Relaxed structures: LiCaCoH6

Biaxial strain was applied to LiCaCoH6 in the (110) plane. Positive strain is tensile. The atoms and the rest of the lattice relaxed, so that the only stress is the imposed one.

LiCaCoH6 (F-43m), relaxed in r2SCAN (our DFT code):
{"group": "F-43m", "cell": {"a": 6.75}, "sites": [["Ca", "4b", 0, 0, 0.5], ["Co", "4c", 0.25, 0.25, 0.25], ["H", "24g", 0.024, 0.25, 0.25], ["Li", "4a", 0, 0, 0]]}

LiCaCoH6 (F-43m), relaxed in LDA (GPAW):
{"group": "F-43m", "cell": {"a": 6.61}, "sites": [["Ca", "4b", 0, 0, 0.5], ["Co", "4d", 0.25, 0.25, 0.75], ["H", "24g", 0.0195, 0.25, 0.75], ["Li", "4a", 0, 0, 0]]}

LiCaCoH6 (F-43m), -2% biaxial strain in the (110) plane, relaxed in r2SCAN (our DFT code):
{"group": "Imm2", "cell": {"a": 4.678, "b": 4.845, "c": 6.616}, "sites": [["Ca", "2a", 0, 0, 0.5038], ["Co", "2b", 0, 0.5, 0.7481], ["H", "2b", 0, 0.5, 0.5179], ["H", "2b", 0, 0.5, 0.9783], ["H", "8e", 0.2302, 0.2776, 0.7483], ["Li", "2a", 0, 0, 0.0086]]}

LiCaCoH6 (F-43m), -2% biaxial strain in the (110) plane, relaxed in PBEsol (our DFT code):
{"group": "Imm2", "cell": {"a": 4.632, "b": 4.794, "c": 6.551}, "sites": [["Ca", "2a", 0, 0, 0.5038], ["Co", "2b", 0, 0.5, 0.7485], ["H", "2b", 0, 0.5, 0.5153], ["H", "2b", 0, 0.5, 0.9815], ["H", "8e", 0.2332, 0.2748, 0.7487], ["Li", "2a", 0, 0, 0.0059]]}

LiCaCoH6 (F-43m), -2% biaxial strain in the (110) plane, relaxed in LDA (GPAW):
{"group": "Imm2", "cell": {"a": 4.581, "b": 4.741, "c": 6.479}, "sites": [["Ca", "2a", 0, 0, 0.5039], ["Co", "2b", 0, 0.5, 0.7486], ["H", "2b", 0, 0.5, 0.5136], ["H", "2b", 0, 0.5, 0.9833], ["H", "8e", 0.2349, 0.2731, 0.7488], ["Li", "2a", 0, 0, 0.0052]]}

LiCaCoH6 (F-43m), -1% biaxial strain in the (110) plane, relaxed in r2SCAN (our DFT code):
{"group": "Imm2", "cell": {"a": 4.726, "b": 4.809, "c": 6.683}, "sites": [["Ca", "2a", 0, 0, 0.5019], ["Co", "2b", 0, 0.5, 0.749], ["H", "2b", 0, 0.5, 0.5209], ["H", "2b", 0, 0.5, 0.977], ["H", "8e", 0.2281, 0.2759, 0.7491], ["Li", "2a", 0, 0, 0.0048]]}

LiCaCoH6 (F-43m), -1% biaxial strain in the (110) plane, relaxed in LDA (GPAW):
{"group": "Imm2", "cell": {"a": 4.628, "b": 4.706, "c": 6.545}, "sites": [["Ca", "2a", 0, 0, 0.5019], ["Co", "2b", 0, 0.5, 0.7493], ["H", "2b", 0, 0.5, 0.5166], ["H", "2b", 0, 0.5, 0.9819], ["H", "8e", 0.2327, 0.2713, 0.7494], ["Li", "2a", 0, 0, 0.003]]}

LiCaCoH6 (F-43m), +1% biaxial strain in the (110) plane, relaxed in r2SCAN (our DFT code):
{"group": "Imm2", "cell": {"a": 4.739, "b": 4.821, "c": 6.818}, "sites": [["Ca", "2a", 0, 0, 0.5017], ["Co", "2b", 0, 0.5, 0.7488], ["H", "2b", 0, 0.5, 0.5249], ["H", "2b", 0, 0.5, 0.9728], ["H", "8e", 0.2278, 0.2761, 0.7489], ["Li", "2a", 0, 0, 0.0063]]}

LiCaCoH6 (F-43m), +1% biaxial strain in the (110) plane, relaxed in PBEsol (our DFT code):
{"group": "Imm2", "cell": {"a": 4.697, "b": 4.774, "c": 6.752}, "sites": [["Ca", "2a", 0, 0, 0.5017], ["Co", "2b", 0, 0.5, 0.7492], ["H", "2b", 0, 0.5, 0.5225], ["H", "2b", 0, 0.5, 0.9758], ["H", "8e", 0.2304, 0.2734, 0.7493], ["Li", "2a", 0, 0, 0.0036]]}

LiCaCoH6 (F-43m), +1% biaxial strain in the (110) plane, relaxed in LDA (GPAW):
{"group": "Imm2", "cell": {"a": 4.644, "b": 4.721, "c": 6.677}, "sites": [["Ca", "2a", 0, 0, 0.4983], ["Co", "2b", 0, 0.5, 0.2507], ["H", "2b", 0, 0.5, 0.0225], ["H", "2b", 0, 0.5, 0.479], ["H", "8e", 0.2321, 0.2718, 0.2506], ["Li", "2a", 0, 0, 0.9968]]}

LiCaCoH6 (F-43m), +2% biaxial strain in the (110) plane, relaxed in r2SCAN (our DFT code):
{"group": "Imm2", "cell": {"a": 4.707, "b": 4.869, "c": 6.886}, "sites": [["Ca", "2a", 0, 0, 0.4968], ["Co", "2b", 0, 0.5, 0.2526], ["H", "2b", 0, 0.5, 0.0305], ["H", "2b", 0, 0.5, 0.4744], ["H", "8e", 0.2295, 0.2782, 0.2524], ["Li", "2a", 0, 0, 0.9861]]}

LiCaCoH6 (F-43m), +2% biaxial strain in the (110) plane, relaxed in PBEsol (our DFT code):
{"group": "Imm2", "cell": {"a": 4.668, "b": 4.822, "c": 6.819}, "sites": [["Ca", "2a", 0, 0, 0.5031], ["Co", "2b", 0, 0.5, 0.7482], ["H", "2b", 0, 0.5, 0.5236], ["H", "2b", 0, 0.5, 0.9728], ["H", "8e", 0.232, 0.2755, 0.7484], ["Li", "2a", 0, 0, 0.0088]]}

LiCaCoH6 (F-43m), +2% biaxial strain in the (110) plane, relaxed in LDA (GPAW):
{"group": "Imm2", "cell": {"a": 4.615, "b": 4.768, "c": 6.743}, "sites": [["Ca", "2a", 0, 0, 0.5033], ["Co", "2b", 0, 0.5, 0.7483], ["H", "2b", 0, 0.5, 0.5221], ["H", "2b", 0, 0.5, 0.9744], ["H", "8e", 0.2337, 0.2739, 0.7486], ["Li", "2a", 0, 0, 0.0077]]}

LiCaCoH6 (F-43m), +2% biaxial strain in the (110) plane, other dimensions held, relaxed in r2SCAN (our DFT code):
{"group": "Imm2", "cell": {"a": 4.773, "b": 4.869, "c": 6.886}, "sites": [["Ca", "2a", 0, 0, 0.4981], ["Co", "2b", 0, 0.5, 0.2516], ["H", "2b", 0, 0.5, 0.0294], ["H", "2b", 0, 0.5, 0.4737], ["H", "8e", 0.2266, 0.278, 0.2515], ["Li", "2a", 0, 0, 0.991]]}

LiCaCoH6 (F-43m), +2% biaxial strain in the (110) plane, other dimensions held, relaxed in PBEsol (our DFT code):
{"group": "Imm2", "cell": {"a": 4.727, "b": 4.822, "c": 6.819}, "sites": [["Ca", "2a", 0, 0, 0.5019], ["Co", "2b", 0, 0.5, 0.7488], ["H", "2b", 0, 0.5, 0.5241], ["H", "2b", 0, 0.5, 0.9736], ["H", "8e", 0.2293, 0.2754, 0.7489], ["Li", "2a", 0, 0, 0.0058]]}

LiCaCoH6 (F-43m), +2% biaxial strain in the (110) plane, other dimensions held, relaxed in LDA (GPAW):
{"group": "Imm2", "cell": {"a": 4.675, "b": 4.768, "c": 6.743}, "sites": [["Ca", "2a", 0, 0, 0.502], ["Co", "2b", 0, 0.5, 0.7489], ["H", "2b", 0, 0.5, 0.5226], ["H", "2b", 0, 0.5, 0.9752], ["H", "8e", 0.2309, 0.2738, 0.749], ["Li", "2a", 0, 0, 0.0051]]}
